Relaxed structures from a DFT study of an ordered monolayer of the carboxylic acid C11H5F17O2 (R-COOH → RCOO* + ½ H2, R = 1H,1H,2H,2H-perfluorodecyl) on bare Cu(111)

They can include metastable forms, forms that only their symmetry keeps from distorting, and reference structures, such as a clean host or a free molecule. Many lattices were held, and may come from another functional. Learned potentials proposed many of the starting structures, and made any amorphous part.

A slab (22 C, 40 Cu, 34 F, 8 H and 4 O atoms), relaxed in rev-vdW-DF2 with the first 20 atoms held:
108
Lattice="10.07 4.3604 0 -2.5175 4.3604 0 0 0 42" pbc="T T F"
Cu 0 1.453 1
Cu 2.518 1.453 1
Cu -1.259 3.634 1
Cu 1.259 3.634 1
Cu 3.776 3.634 1
Cu 6.294 3.634 1
Cu 2.518 5.814 1
Cu 5.035 5.814 1
Cu 7.553 5.814 1
Cu 6.294 7.994 1
Cu 1.259 0.727 3.055
Cu 0 2.907 3.055
Cu 2.517 2.907 3.055
Cu 5.035 2.907 3.055
Cu 1.259 5.087 3.055
Cu 3.776 5.087 3.055
Cu 6.294 5.087 3.055
Cu 8.811 5.087 3.055
Cu 5.035 7.267 3.055
Cu 7.553 7.267 3.055
Cu -1.261 2.2 5.122
Cu 1.266 2.201 5.12
Cu 3.787 2.182 5.137
Cu -2.501 4.363 5.132
Cu 5.04 4.365 5.13
Cu 7.533 4.361 5.133
Cu 6.287 6.555 5.106
Cu -0.002 4.348 5.16
Cu 2.497 4.385 5.19
Cu 3.754 6.558 5.163
Cu -0.017 1.454 7.13
Cu 2.529 1.465 7.145
Cu 5.057 5.836 7.143
Cu 3.792 3.645 7.155
Cu 7.551 5.844 7.16
Cu 6.283 8.012 7.163
Cu 1.261 3.618 7.291
Cu -1.287 3.66 7.301
Cu 6.305 3.68 7.313
Cu 2.526 5.832 7.347
O 1.058 3.187 9.227
O -1.183 3.54 9.292
O 6.392 3.565 9.311
O 2.796 5.928 9.333
C -0.066 3.245 9.835
C 3.419 6.889 9.901
C -0.068 2.898 11.307
H 0.09 1.805 11.38
C 3.616 6.771 11.399
H 5.688 7.471 11.481
H 2.017 3.467 11.556
H 3.811 5.712 11.628
H -1.054 3.126 11.735
H 6.997 4.373 11.824
H 5.165 2.651 11.875
C 7.238 3.309 11.971
C 1.047 3.641 12.047
H 0.852 4.725 12.039
F 1.5 1.844 13.536
C 1.135 3.182 13.487
C 4.856 7.395 13.459
F 7.139 8.017 13.64
F 5.203 6.067 13.653
F 3.407 3.759 13.751
F 8.121 5.226 13.963
F 6.156 3.231 14.072
F -0.092 3.285 14.098
F 1.88 5.33 14.129
C 8.43 3.913 14.203
C 2.175 4.003 14.309
C 2.229 3.717 15.847
C 6.003 8.034 15.756
F 2.469 2.383 16.024
F -1.79 4.359 16.033
F 6.334 6.724 15.951
F 4.543 4.215 16.133
F -0.868 1.518 16.329
F 7.292 3.908 16.299
F 1.007 4.026 16.366
F 3.082 5.864 16.426
C 9.547 4.574 16.532
C 3.317 4.535 16.634
C 9.584 4.304 18.084
C 3.324 4.269 18.183
F 7.307 7.337 18.294
F 3.581 2.943 18.388
F 0.577 2.061 18.469
F 5.628 4.806 18.504
F -0.685 4.597 18.557
F 8.369 4.624 18.617
F 2.091 4.571 18.681
F 4.143 6.433 18.787
C 0.61 0.755 18.863
C 4.387 5.103 18.984
C 0.419 0.722 20.42
C 4.386 4.833 20.529
F -0.62 1.539 20.753
F 2.038 2.431 20.841
F 4.709 3.526 20.753
F 7.686 8.171 20.822
F 6.66 5.506 20.926
F 3.146 5.083 21.039
F 0.18 4.708 21.106
C 1.659 1.198 21.24
C 5.395 5.701 21.349
F 5.091 7.014 21.257
F 1.315 1.253 22.548
F 5.311 5.331 22.649

A slab (22 C, 40 Cu, 34 F, 8 H and 4 O atoms), relaxed in rev-vdW-DF2 with the first 20 atoms held:
108
Lattice="10.07 4.3604 0 -2.5175 4.3604 0 0 0 42" pbc="T T F"
Cu 0 1.453 1
Cu 2.518 1.453 1
Cu -1.259 3.634 1
Cu 1.259 3.634 1
Cu 3.776 3.634 1
Cu 6.294 3.634 1
Cu 2.518 5.814 1
Cu 5.035 5.814 1
Cu 7.553 5.814 1
Cu 6.294 7.994 1
Cu 1.259 0.727 3.055
Cu 0 2.907 3.055
Cu 2.517 2.907 3.055
Cu 5.035 2.907 3.055
Cu 1.259 5.087 3.055
Cu 3.776 5.087 3.055
Cu 6.294 5.087 3.055
Cu 8.811 5.087 3.055
Cu 5.035 7.267 3.055
Cu 7.553 7.267 3.055
Cu 1.259 2.191 5.095
Cu 3.789 2.195 5.117
Cu -0.009 4.366 5.107
Cu 2.514 4.389 5.133
Cu 3.787 6.543 5.141
Cu 8.784 6.534 5.135
Cu 7.538 8.712 5.12
Cu 5.039 4.382 5.15
Cu 7.553 4.363 5.19
Cu 6.287 6.545 5.23
Cu 0.055 1.482 7.109
Cu 2.515 1.46 7.165
Cu -1.215 3.642 7.168
Cu 1.254 3.644 7.197
Cu 3.712 3.645 7.161
Cu 6.28 3.628 7.187
Cu 2.484 5.806 7.228
Cu 5.037 5.788 7.312
Cu 7.552 5.806 7.305
Cu 6.324 8.004 7.297
O 5.403 2.591 8.916
O 9.643 4.373 9.079
O 7.918 5.813 9.321
O 4.838 5.91 9.367
C 9.106 5.438 9.579
C 3.831 6.574 9.73
H 0.944 1.927 9.982
H -0.449 3.017 10.259
C -0.072 1.993 10.406
C 6.162 2.689 11.145
H 6.088 3.789 11.061
H 5.172 2.347 11.491
H 5.747 6.798 11.671
C -0.007 1.684 11.906
H 0.376 0.669 12.097
F 2.214 2.557 12.07
C 4.752 6.65 12.122
F 0.522 3.976 12.289
H -0.998 1.772 12.377
H 4.668 5.593 12.419
C 0.93 2.681 12.571
F 7.343 4.489 13.005
C 7.153 3.156 13.36
F 5.884 3.063 13.888
F 6.912 7.326 13.946
C 0.976 2.527 14.121
F 1.278 1.219 14.401
F 3.253 3.071 14.523
F 1.792 4.74 14.504
C 5.657 7.179 14.487
F -0.29 2.785 14.573
F 5.472 5.867 14.829
C 1.992 3.443 14.888
F 8.239 4.999 15.446
C 8.07 3.686 15.79
F 6.822 3.511 16.308
F 7.851 7.803 16.373
C 1.877 3.363 16.456
F 2.088 2.065 16.826
F 0.614 3.729 16.816
F 4.154 4.014 16.83
F 2.587 5.585 16.924
C 6.601 7.708 16.908
C 2.882 4.289 17.236
F 6.384 6.426 17.326
F -0.604 1.179 17.76
C 9.055 4.3 18.158
F 7.769 4.374 18.601
C 2.818 4.123 18.798
F -1.39 3.537 18.906
F 3.145 2.836 19.115
F 1.541 4.374 19.212
F 5.071 4.76 19.259
F 3.534 6.364 19.274
C 7.431 8.2 19.365
C 3.785 5.062 19.596
F 6.867 7.082 19.908
F 0.753 1.602 20.017
C 0.035 0.547 20.497
F 8.868 5.342 20.881
C 3.679 4.946 21.154
F -0.519 3.932 21.485
F 3.98 3.697 21.57
F 2.441 5.267 21.587
F 4.566 5.81 21.701
C -1.748 4.406 21.785
F 7.614 7.802 22.41
F 0.905 1.095 22.627

A slab (22 C, 40 Cu, 34 F, 8 H and 4 O atoms), relaxed in rev-vdW-DF2 with the first 20 atoms held:
108
Lattice="-7.5525 4.3604 0 -5.035 -4.3604 0 0 0 42" pbc="T T F"
Cu -5.035 -2.907 1
Cu -8.811 -0.727 1
Cu -6.294 -0.727 1
Cu -3.776 -0.727 1
Cu -1.259 -0.727 1
Cu -10.07 1.453 1
Cu -7.552 1.453 1
Cu -5.035 1.453 1
Cu -2.518 1.453 1
Cu -6.294 3.634 1
Cu -7.553 -1.453 3.055
Cu -5.035 -1.453 3.055
Cu -2.518 -1.453 3.055
Cu -11.329 0.727 3.055
Cu -8.811 0.727 3.055
Cu -6.294 0.727 3.055
Cu -3.776 0.727 3.055
Cu -1.259 0.727 3.055
Cu -7.552 2.907 3.055
Cu -5.035 2.907 3.055
Cu -6.318 -2.16 5.143
Cu -3.804 -2.181 5.111
Cu -2.538 0.017 5.103
Cu -0.008 -0.004 5.141
Cu -8.82 2.178 5.115
Cu -10.086 -0.006 5.154
Cu -7.577 -0.019 5.19
Cu -5.071 0.021 5.165
Cu -6.298 2.186 5.189
Cu -3.82 2.194 5.209
Cu -3.765 -0.74 7.14
Cu -5.061 -2.902 7.185
Cu -1.306 -0.718 7.197
Cu -2.541 1.427 7.189
Cu -10.094 1.495 7.165
Cu -7.6 1.479 7.19
Cu -6.349 3.655 7.249
Cu -8.84 -0.702 7.323
Cu -6.329 -0.743 7.285
Cu -5.07 1.433 7.362
O -5.752 -1.041 9.184
O -11.309 -0.536 9.201
O -9.046 -0.38 9.287
O -4.888 1.045 9.363
C -10.2 -0.414 9.826
C -5.055 -0.148 9.783
H -3.236 -0.265 10.855
C -4.278 -0.593 11.016
H -4.296 -1.691 11.054
C -10.287 -0.269 11.327
H -12.435 0.121 11.36
H -9.958 0.754 11.587
H -6.964 2.779 11.606
H -9.543 -0.943 11.78
C -6.668 3.813 11.84
F -6.395 -1.742 12.332
F -7.089 0.354 12.306
C -4.724 -0.017 12.364
H -4.728 1.084 12.356
C -6.106 -0.484 12.811
H -3.991 -0.328 13.124
C -11.771 -0.341 13.333
F -1.476 0.268 13.537
F -8.544 2.479 13.456
F -3.916 -3.388 13.637
F -5.788 3.236 13.96
C -8.131 3.683 13.962
C -6.209 -0.51 14.374
F -8.088 -1.97 14.477
F -8.453 0.204 14.678
F -5.322 -1.453 14.819
F -5.783 0.712 14.812
C -7.608 -0.808 15.014
C -8.151 3.618 15.53
F -2.538 -2.118 15.673
F -2.83 0.065 15.841
F -7.346 2.593 15.923
F -5.112 -3.934 15.997
C -2.011 -0.97 16.184
C -7.583 -0.935 16.588
F -4.49 2.055 16.755
F -6.781 -1.982 16.929
F -9.806 -0.118 16.917
F -7.04 0.205 17.098
C -8.992 -1.156 17.255
C -1.966 -1.086 17.756
F -3.887 -2.494 17.987
F -4.203 -0.31 18.092
F -8.705 2.234 18.087
F -1.429 0.061 18.259
C -3.36 -1.323 18.443
C -8.96 -1.263 18.828
F -5.809 1.632 19.036
F -11.227 -0.552 19.119
F -8.121 -2.276 19.185
F -8.471 -0.1 19.345
C -5.325 2.822 19.483
C -3.297 -1.394 20.011
F -5.099 -2.947 20.424
F -5.615 -0.815 20.362
F -9.976 1.989 20.384
F -2.85 -0.206 20.503
C -4.663 -1.705 20.718
C -5.338 2.754 21.05
F -6.606 2.479 21.44
F -4.525 1.777 21.505
F -9.997 -0.436 21.604
F -4.471 -1.622 22.055

A slab (40 Cu atoms), relaxed in rev-vdW-DF2 with the first 20 atoms held:
40
Lattice="-7.5525 4.3604 0 -5.035 -4.3604 0 0 0 42" pbc="T T F"
Cu -5.035 -2.907 1
Cu -8.811 -0.727 1
Cu -6.294 -0.727 1
Cu -3.776 -0.727 1
Cu -1.259 -0.727 1
Cu -10.07 1.453 1
Cu -7.552 1.453 1
Cu -5.035 1.453 1
Cu -2.517 1.453 1
Cu -6.294 3.634 1
Cu -7.553 -1.453 3.055
Cu -5.035 -1.453 3.055
Cu -2.518 -1.453 3.055
Cu -11.329 0.727 3.055
Cu -8.811 0.727 3.055
Cu -6.294 0.727 3.055
Cu -3.776 0.727 3.055
Cu -1.259 0.727 3.055
Cu -7.553 2.907 3.055
Cu -5.035 2.907 3.055
Cu -6.306 -2.174 5.146
Cu -3.789 -2.175 5.147
Cu -10.085 0.005 5.145
Cu -7.565 0.005 5.145
Cu -5.048 0.006 5.146
Cu -2.531 0.006 5.146
Cu -0.015 0.005 5.146
Cu -8.825 2.185 5.147
Cu -6.307 2.186 5.147
Cu -3.789 2.188 5.144
Cu -5.054 -2.906 7.238
Cu -8.83 -0.725 7.239
Cu -6.313 -0.726 7.239
Cu -3.796 -0.725 7.24
Cu -1.279 -0.726 7.237
Cu -10.091 1.453 7.238
Cu -7.573 1.455 7.238
Cu -5.055 1.455 7.239
Cu -2.538 1.454 7.237
Cu -6.313 3.633 7.237

A slab (11 C, 24 Cu, 17 F, 4 H and 2 O atoms), relaxed in rev-vdW-DF2 with the first 12 atoms held:
58
Lattice="5.035 4.3604 0 -2.5175 4.3604 0 0 0 42" pbc="T T F"
Cu 0 1.453 1
Cu -1.259 3.634 1
Cu 1.259 3.634 1
Cu 3.776 3.634 1
Cu 0 5.814 1
Cu 2.518 5.814 1
Cu 0 2.907 3.055
Cu 2.518 2.907 3.055
Cu -1.259 5.087 3.055
Cu 1.259 5.087 3.055
Cu 3.776 5.087 3.055
Cu 2.518 7.267 3.055
Cu -1.253 2.199 5.139
Cu 1.274 2.172 5.134
Cu -2.5 4.346 5.13
Cu 2.524 4.358 5.108
Cu 1.246 6.522 5.149
Cu -0.01 4.363 5.172
Cu 0.005 1.45 7.14
Cu 1.291 3.633 7.164
Cu 3.79 3.643 7.169
Cu 2.537 5.792 7.175
Cu -1.247 3.607 7.318
Cu 0.029 5.82 7.315
O -1.285 3.808 9.312
O -0.244 5.823 9.291
C -0.882 4.882 9.874
H 4.201 4.809 11.02
C -1.204 5.077 11.341
H 1.348 1.795 11.558
C -0.046 0.108 11.713
H 2.51 7.731 11.664
H -0.403 4.604 11.935
F 2.254 4.629 12.853
F -0.652 1.909 13.138
C 4.595 4.896 13.111
F 0.916 7.214 13.471
C 3.298 4.207 13.644
F -1.941 4.631 14
F 0.589 4.376 14.899
C 2.966 4.48 15.154
F 2.95 5.832 15.351
F 1.663 2.524 15.486
C 1.607 3.876 15.658
F 3.964 3.931 15.905
F -1.087 4.003 17.03
C 1.285 4.201 17.165
F 1.133 5.553 17.273
F 0.064 2.168 17.514
C -0.015 3.516 17.718
F 2.331 3.806 17.949
C -0.253 3.745 19.254
F 2.407 8.503 19.251
F 3.079 6.415 19.411
F -0.082 5.063 19.563
C -1.676 3.331 19.756
F 0.656 3.008 19.954
F -1.699 3.431 21.105

A slab (11 C, 24 Cu, 17 F, 4 H and 2 O atoms), relaxed in rev-vdW-DF2 with the first 12 atoms held:
58
Lattice="5.035 4.3604 0 -2.5175 4.3604 0 0 0 42" pbc="T T F"
Cu 0 1.453 1
Cu -1.259 3.634 1
Cu 1.259 3.634 1
Cu 3.776 3.634 1
Cu 0 5.814 1
Cu 2.518 5.814 1
Cu 0 2.907 3.055
Cu 2.518 2.907 3.055
Cu -1.259 5.087 3.055
Cu 1.259 5.087 3.055
Cu 3.776 5.087 3.055
Cu 2.518 7.267 3.055
Cu -1.254 2.185 5.145
Cu 1.262 2.175 5.129
Cu 2.502 4.344 5.141
Cu 1.265 6.539 5.109
Cu -0.004 4.337 5.158
Cu -2.5 4.362 5.158
Cu 0.059 5.806 7.15
Cu 0.003 1.457 7.198
Cu 3.774 3.635 7.184
Cu 2.52 5.802 7.185
Cu 1.284 3.623 7.271
Cu -1.289 3.659 7.294
O 0.806 2.534 9.023
O -1.176 3.566 9.335
C -0.181 2.909 9.766
H -1.309 5.26 10.753
C -0.178 2.48 11.219
F 2.378 3.564 11.366
F 0.859 5.942 11.418
H 3.912 6.295 11.382
C 0.999 1.581 11.589
C 2.304 2.3 11.916
H -0.237 3.379 11.852
H 0.728 0.962 12.457
F 2.339 7.275 13.226
C 2.512 2.431 13.456
F 3.482 4.581 13.723
F 1.387 3.017 13.983
C 3.747 3.26 13.952
F 0.08 5.517 13.953
F -1.125 3.43 15.443
C 1.566 7.407 15.472
F 0.079 0.842 15.693
F 1.889 6.093 15.652
C 2.764 8.251 16.026
F 2.97 3.35 16.206
F -0.312 5.357 17.452
C -2.12 3.802 17.594
F 0.186 3.221 17.799
F 2.671 6.887 18.012
C -0.696 4.217 18.096
F 4.506 4.629 18.161
C -0.596 4.488 19.633
F 1.248 1.246 19.976
F 0.706 4.654 19.957
F -1.092 3.443 20.332

A slab (11 C, 24 Cu, 17 F, 4 H and 2 O atoms), relaxed in rev-vdW-DF2 with the first 12 atoms held:
58
Lattice="5.035 4.3604 0 -2.5175 4.3604 0 0 0 42" pbc="T T F"
Cu 0 1.453 1
Cu -1.259 3.634 1
Cu 1.259 3.634 1
Cu 3.776 3.634 1
Cu 0 5.814 1
Cu 2.518 5.814 1
Cu 0 2.907 3.055
Cu 2.518 2.907 3.055
Cu -1.259 5.087 3.055
Cu 1.259 5.087 3.055
Cu 3.776 5.087 3.055
Cu 2.518 7.267 3.055
Cu -1.254 2.202 5.138
Cu 1.275 2.174 5.133
Cu -2.501 4.347 5.128
Cu 2.524 4.359 5.108
Cu -0.01 4.364 5.174
Cu 1.247 6.523 5.15
Cu 0.004 1.456 7.136
Cu 1.292 3.633 7.167
Cu 3.79 3.645 7.169
Cu 2.54 5.793 7.175
Cu -1.249 3.612 7.32
Cu 0.034 5.821 7.315
O -1.376 3.868 9.305
O -0.248 5.837 9.291
C -0.953 4.938 9.863
H 4.08 4.908 10.93
C -1.334 5.183 11.307
H 1.21 1.908 11.486
H 2.37 7.847 11.633
C 4.849 4.585 11.653
H -0.553 4.735 11.948
F 2.043 4.896 12.876
F -0.847 2.062 13.001
C 4.416 5.053 13.025
F 3.177 3.037 13.302
C 3.115 4.379 13.567
F 0.383 0.465 13.949
F 0.925 3.191 14.856
C 2.884 4.566 15.104
F 0.642 5.322 15.393
F 3.146 5.864 15.434
C 1.423 4.226 15.595
F 3.775 3.76 15.753
F -1.007 3.803 16.852
C 1.392 3.799 17.104
F 1.904 2.54 17.158
C -0.029 3.8 17.804
F 2.208 4.631 17.809
F -0.35 1.447 18.046
F -0.126 4.925 18.562
C -0.278 2.599 18.768
F 2.366 7.277 18.834
F 0.765 2.528 19.65
C 3.444 7.065 19.62
F 3.277 5.898 20.285
F -1.508 3.703 20.525

A slab (11 C, 28 Cu, 17 F, 4 H and 2 O atoms), relaxed in rev-vdW-DF2 with the first 14 atoms held:
62
Lattice="5.035 4.3604 0 -6.2938 2.1802 0 0 0 42" pbc="T T F"
Cu -2.518 1.453 1
Cu 0 1.453 1
Cu -3.776 3.634 1
Cu -1.259 3.634 1
Cu 1.259 3.634 1
Cu 3.776 3.634 1
Cu 0 5.814 1
Cu -1.259 0.727 3.055
Cu -5.035 2.907 3.055
Cu -2.518 2.907 3.055
Cu 0 2.907 3.055
Cu 2.517 2.907 3.055
Cu -1.259 5.087 3.055
Cu 1.259 5.087 3.055
Cu 1.274 2.15 5.146
Cu -3.776 2.18 5.148
Cu -1.262 2.163 5.117
Cu 0.008 4.341 5.111
Cu 2.53 4.334 5.155
Cu -2.528 4.35 5.181
Cu -1.276 6.507 5.162
Cu -2.508 1.431 7.192
Cu -0.002 1.44 7.191
Cu -1.227 3.591 7.175
Cu 1.25 3.622 7.196
Cu 0.008 5.765 7.185
Cu -3.789 3.596 7.303
Cu 3.784 3.624 7.342
O 3.803 3.412 9.335
O -3.65 3.639 9.285
C -2.996 4.558 9.884
H -1.739 3.859 11.413
C -2.736 4.336 11.361
F 1.654 4.596 11.444
H -3.456 3.602 11.742
H 4.186 4.208 11.736
C 3.597 3.415 12.224
C 2.22 3.974 12.54
F 1.348 2.966 12.913
F -4.65 1.978 13.184
H -2.213 5.352 13.181
F -1.91 1.655 13.333
C 2.286 4.999 13.719
C 0.944 5.636 14.218
F 0.088 4.633 14.573
F 2.853 4.343 14.781
F 0.39 1.33 15.039
F -3.14 3.301 15.04
C -3.92 2.254 15.445
C -5.261 2.829 16.03
F -1.007 6.143 16.433
F -3.287 1.588 16.453
F -0.691 2.982 16.816
F 2.049 2.638 16.897
C 1.223 1.614 17.26
C -0.11 2.238 17.802
F -0.96 1.236 18.169
F -4.488 3.096 18.279
F 0.868 4.222 18.764
C 0.053 3.181 19.042
F -1.17 3.666 19.361
F 0.543 2.509 20.105

A slab (11 C, 28 Cu, 17 F, 4 H and 2 O atoms), relaxed in rev-vdW-DF2 with the first 14 atoms held:
62
Lattice="5.035 4.3604 0 -6.2938 2.1802 0 0 0 42" pbc="T T F"
Cu -2.518 1.453 1
Cu 0 1.453 1
Cu -3.776 3.634 1
Cu -1.259 3.634 1
Cu 1.259 3.634 1
Cu 3.776 3.634 1
Cu 0 5.814 1
Cu -1.259 0.727 3.055
Cu -5.035 2.907 3.055
Cu -2.518 2.907 3.055
Cu 0 2.907 3.055
Cu 2.517 2.907 3.055
Cu -1.259 5.087 3.055
Cu 1.259 5.087 3.055
Cu -1.275 2.155 5.148
Cu 1.256 2.163 5.112
Cu -2.522 4.342 5.12
Cu 0.001 4.357 5.144
Cu 2.521 4.365 5.146
Cu -3.78 2.15 5.183
Cu -1.24 6.514 5.166
Cu 0.017 1.446 7.19
Cu -3.775 3.643 7.198
Cu -1.266 3.62 7.182
Cu 1.253 3.592 7.168
Cu 3.765 3.604 7.194
Cu -2.497 1.438 7.31
Cu -0.017 5.798 7.331
O -2.627 1.391 9.295
O 0.148 5.558 9.309
C 1.289 5.571 9.883
H 1.06 3.163 11.106
C 1.322 5.322 11.375
H -0.441 4.031 11.517
H -2.666 0.961 11.706
C 0.642 3.983 11.712
H -4.241 1.784 11.883
F 0.445 1.352 12.746
C 0.874 3.652 13.171
F 2.231 3.507 13.408
C 0.187 2.343 13.666
F -1.168 2.548 13.688
F 0.429 4.689 13.962
F 4.449 4.205 14.831
F -4.386 3.461 14.931
C 0.671 1.849 15.078
C -0.269 0.795 15.757
F 0.774 2.93 15.901
F -1.413 1.421 16.166
F 0.034 5.713 16.557
C -5.911 2.267 17
F 3.458 3.078 17.135
F 1.03 1.025 17.751
C -1.914 5.891 17.918
F -0.99 3.702 18.13
F 3.738 4.638 18.688
C -1.254 4.822 18.858
F -0.082 5.316 19.357
F -3.385 4.068 19.66
C -2.14 4.397 20.073
F -1.579 3.317 20.664
F -2.225 5.388 20.985

A slab (11 C, 28 Cu, 17 F, 4 H and 2 O atoms), relaxed in rev-vdW-DF2 with the first 14 atoms held:
62
Lattice="5.035 4.3604 0 -6.2938 2.1802 0 0 0 42" pbc="T T F"
Cu -2.518 1.453 1
Cu 0 1.453 1
Cu -3.776 3.634 1
Cu -1.259 3.634 1
Cu 1.259 3.634 1
Cu 3.776 3.634 1
Cu 0 5.814 1
Cu -1.259 0.727 3.055
Cu -5.035 2.907 3.055
Cu -2.518 2.907 3.055
Cu 0 2.907 3.055
Cu 2.517 2.907 3.055
Cu -1.259 5.087 3.055
Cu 1.259 5.087 3.055
Cu 1.263 2.176 5.148
Cu -2.517 4.34 5.118
Cu 0.02 4.327 5.146
Cu -1.248 6.517 5.111
Cu -3.759 2.149 5.158
Cu -1.272 2.144 5.165
Cu 2.512 4.349 5.183
Cu 0.013 1.399 7.183
Cu -3.758 3.605 7.192
Cu -1.257 3.615 7.19
Cu 3.815 3.585 7.175
Cu -0.001 5.798 7.195
Cu 1.251 3.591 7.293
Cu -2.501 1.439 7.362
O 1.392 3.632 9.267
O -2.482 1.217 9.359
C 2.036 4.541 9.893
H 2.028 2.192 11.286
C 2.218 4.355 11.386
H 3.301 4.412 11.595
H 0.534 3.022 11.755
C 1.629 3.031 11.876
H 1.765 5.217 11.902
F -4.703 2.64 12.996
C 1.952 2.784 13.331
F -2.971 4.868 13.513
C 1.314 1.473 13.887
F -0.046 1.645 13.917
F 1.513 3.836 14.106
F -0.712 5.559 15.079
F -3.233 2.662 15.17
C -4.481 3.206 15.305
C -5.411 2.148 16
F 1.895 2.124 16.106
F -0.253 0.597 16.427
F 1.211 4.901 16.775
C 0.292 5.8 17.231
F -1.638 4.391 17.363
F -4.106 2.383 17.983
C -0.732 5.043 18.15
F 0.237 2.873 18.367
F -1.394 5.958 18.917
C -0.054 3.988 19.093
F 1.106 4.506 19.596
F -2.174 3.189 19.88
C -0.939 3.543 20.303
F -0.36 2.475 20.896
F -1.05 4.532 21.214
